Relaxed structures: Fm-3m NdS(100) on Pm-3m YZn(100)

4 cells of NdS(100) on 5 of YZn(100), with [01-1] along [012]; the film is strained by −2.1% and −2.1% in the plane and +0.5% along its normal. The learned potential PET-MAD placed the film on the substrate, for up to three pairs of terminations. DFT then relaxed up to 6 Å on each side of the interface, with the rest of the substrate held and the rest of the film rigid, and the same atoms of each slab alone.

The interface (20 Nd, 20 S, 20 Y and 20 Zn atoms), relaxed in r2SCAN+rVV10:
80
Lattice="3.5529 7.1059 0 -7.1059 3.5529 0 0 0 40.32" pbc="T T F"
Y -3.556 3.548 6.748
Y -0.003 3.548 6.748
Y -3.556 7.101 6.748
Y -0.003 7.101 6.748
Y 3.55 7.101 6.748
Zn -1.778 1.776 8.379
Zn -5.331 5.329 8.379
Zn -1.778 5.329 8.379
Zn 1.775 5.329 8.379
Zn -1.778 8.882 8.379
Y -0.001 0 10.221
Y -3.553 3.553 10.221
Y 0 3.553 10.221
Y -3.553 7.106 10.221
Y 0 7.106 10.221
Zn -1.776 1.776 11.978
Zn -5.329 5.329 11.978
Zn -1.776 5.329 11.978
Zn 1.776 5.329 11.978
Zn -1.776 8.882 11.978
Y 0 0 13.755
Y -3.553 3.553 13.755
Y 0 3.553 13.755
Y -3.553 7.106 13.755
Y 0 7.106 13.755
Zn -1.787 8.861 15.419
Zn -1.827 5.275 15.504
Zn 1.713 5.336 15.46
Zn -1.66 1.727 15.595
Zn -5.325 5.451 15.557
Y -3.422 3.387 17.171
Y -6.881 3.662 17.232
Y -0.169 6.922 17.191
Y -3.717 7.332 17.239
Y 0.042 3.553 18.471
Zn -1.867 1.382 18.652
Zn -4.819 5.248 18.823
Zn -2.238 5.436 18.809
Zn 1.857 5.943 19.015
Zn -1.697 8.825 19.087
Nd -2.642 2.578 21.17
Nd -6.274 4.268 21.15
Nd -4.362 7.735 21.19
Nd -0.781 6.093 21.26
S 0.035 3.405 21.49
S 1.823 6.925 21.642
S -1.734 8.743 21.628
S -3.522 5.146 21.654
S -2.624 2.486 24.274
S -6.181 4.271 24.275
S -0.855 6.044 24.291
S -4.403 7.818 24.273
Nd 0.037 3.382 24.404
Nd -3.517 5.152 24.456
Nd 1.815 6.924 24.454
Nd -1.739 8.711 24.464
Nd -2.628 2.492 27.252
S 0.037 3.381 27.252
Nd -6.181 4.269 27.252
S -3.516 5.157 27.252
Nd -0.851 6.045 27.252
S 1.813 6.934 27.252
Nd -4.404 7.822 27.252
S -1.739 8.71 27.252
S -2.628 2.499 30.204
Nd 0.038 3.387 30.224
S -6.181 4.276 30.204
Nd -3.515 5.164 30.224
S -0.851 6.052 30.204
Nd 1.814 6.94 30.224
S -4.404 7.829 30.204
Nd -1.739 8.717 30.224
Nd -2.627 2.501 33.055
Nd -6.18 4.278 33.055
Nd -0.851 6.054 33.055
Nd -4.404 7.831 33.055
S 0.038 3.389 33.342
S -3.515 5.166 33.342
S 1.815 6.942 33.342
S -1.738 8.719 33.342

The strained slab of Fm-3m NdS(100) alone (20 Nd and 20 S atoms), relaxed in r2SCAN+rVV10:
40
Lattice="3.5529 7.1059 0 -7.1059 3.5529 0 0 0 25.6" pbc="T T F"
S 0.017 3.375 6.893
S -3.536 5.152 6.893
S 1.793 6.928 6.893
S -1.76 8.705 6.892
Nd -2.648 2.487 7.277
Nd -6.201 4.264 7.277
Nd -0.872 6.04 7.277
Nd -4.425 7.816 7.277
Nd 0.017 3.374 9.917
Nd -3.536 5.15 9.917
Nd 1.793 6.927 9.917
Nd -1.76 8.703 9.917
S -2.648 2.486 9.992
S -6.201 4.262 9.992
S -0.871 6.038 9.992
S -4.424 7.815 9.992
Nd -2.647 2.483 12.801
S 0.017 3.371 12.801
Nd -6.2 4.26 12.801
S -3.536 5.148 12.801
Nd -0.871 6.036 12.801
S 1.794 6.924 12.801
Nd -4.424 7.812 12.801
S -1.759 8.701 12.801
S -2.648 2.49 15.753
Nd 0.018 3.378 15.773
S -6.201 4.267 15.753
Nd -3.535 5.155 15.773
S -0.871 6.043 15.753
Nd 1.794 6.931 15.773
S -4.424 7.82 15.753
Nd -1.759 8.707 15.773
Nd -2.647 2.492 18.604
Nd -6.2 4.269 18.604
Nd -0.87 6.045 18.604
Nd -4.423 7.821 18.604
S 0.018 3.38 18.891
S -3.534 5.157 18.891
S 1.795 6.933 18.891
S -1.758 8.71 18.891

The interface (20 Nd, 20 S, 20 Y and 20 Zn atoms), relaxed in r2SCAN+rVV10:
80
Lattice="3.5529 7.1059 0 -7.1059 3.5529 0 0 0 40.32" pbc="T T F"
Zn -1.776 1.773 6.53
Zn -5.329 5.325 6.53
Zn -1.776 5.325 6.53
Zn 1.777 5.326 6.53
Zn -1.776 8.879 6.53
Y -3.555 3.548 8.133
Y -0.002 3.548 8.133
Y -3.555 7.101 8.133
Y -0.002 7.101 8.133
Y 3.551 7.101 8.133
Zn -1.774 1.778 9.924
Zn -5.327 5.331 9.924
Zn -1.774 5.331 9.924
Zn 1.779 5.331 9.924
Zn -1.774 8.884 9.924
Y 0 0 11.688
Y -3.553 3.553 11.688
Y 0 3.553 11.688
Y -3.553 7.106 11.688
Y 0 7.106 11.688
Zn -1.776 1.776 13.465
Zn -5.329 5.329 13.465
Zn -1.776 5.329 13.465
Zn 1.776 5.329 13.465
Zn -1.776 8.882 13.465
Y 0 0 15.059
Y -0.123 3.493 15.27
Y -3.613 3.675 15.27
Y 0.059 6.984 15.27
Y -3.432 7.166 15.27
Zn -2.216 1.854 17.135
Zn 1.698 4.894 17.133
Zn -5.254 5.766 17.134
Zn -1.343 8.806 17.133
Zn -1.779 5.33 17.247
Y -0.003 0.001 18.018
Y -0.418 3.144 18.972
Y -3.965 3.968 18.972
Y 0.406 6.69 18.972
Y -3.141 7.515 18.972
S -0.873 2.678 21.669
S -4.431 4.421 21.669
S 0.87 6.237 21.669
Nd 3.549 7.105 21.75
S -2.689 7.979 21.669
Nd -1.781 5.329 21.834
Nd 1.772 3.552 21.858
Nd -0.005 8.882 21.857
Nd -0.89 2.664 24.559
S 1.771 3.552 24.627
Nd -4.446 4.436 24.559
S -1.782 5.328 24.629
Nd 0.882 6.221 24.559
S 3.547 7.105 24.591
Nd -2.674 7.992 24.559
S -0.006 8.882 24.627
S -0.893 2.664 27.449
Nd 1.772 3.552 27.449
S -4.446 4.44 27.449
Nd -1.781 5.328 27.449
S 0.884 6.217 27.449
Nd 3.549 7.105 27.449
S -2.669 7.993 27.449
Nd -0.004 8.881 27.449
S -0.005 0.006 30.4
S -3.558 1.783 30.4
Nd -0.892 2.671 30.421
S 1.772 3.559 30.4
Nd -4.445 4.447 30.421
S -1.781 5.336 30.4
Nd 0.884 6.223 30.421
Nd -2.668 8 30.421
Nd -0.004 0.008 33.251
Nd -3.557 1.784 33.251
Nd 1.773 3.561 33.251
Nd -1.78 5.337 33.251
S -0.891 2.672 33.538
S -4.444 4.449 33.538
S 0.885 6.225 33.538
S -2.668 8.002 33.538
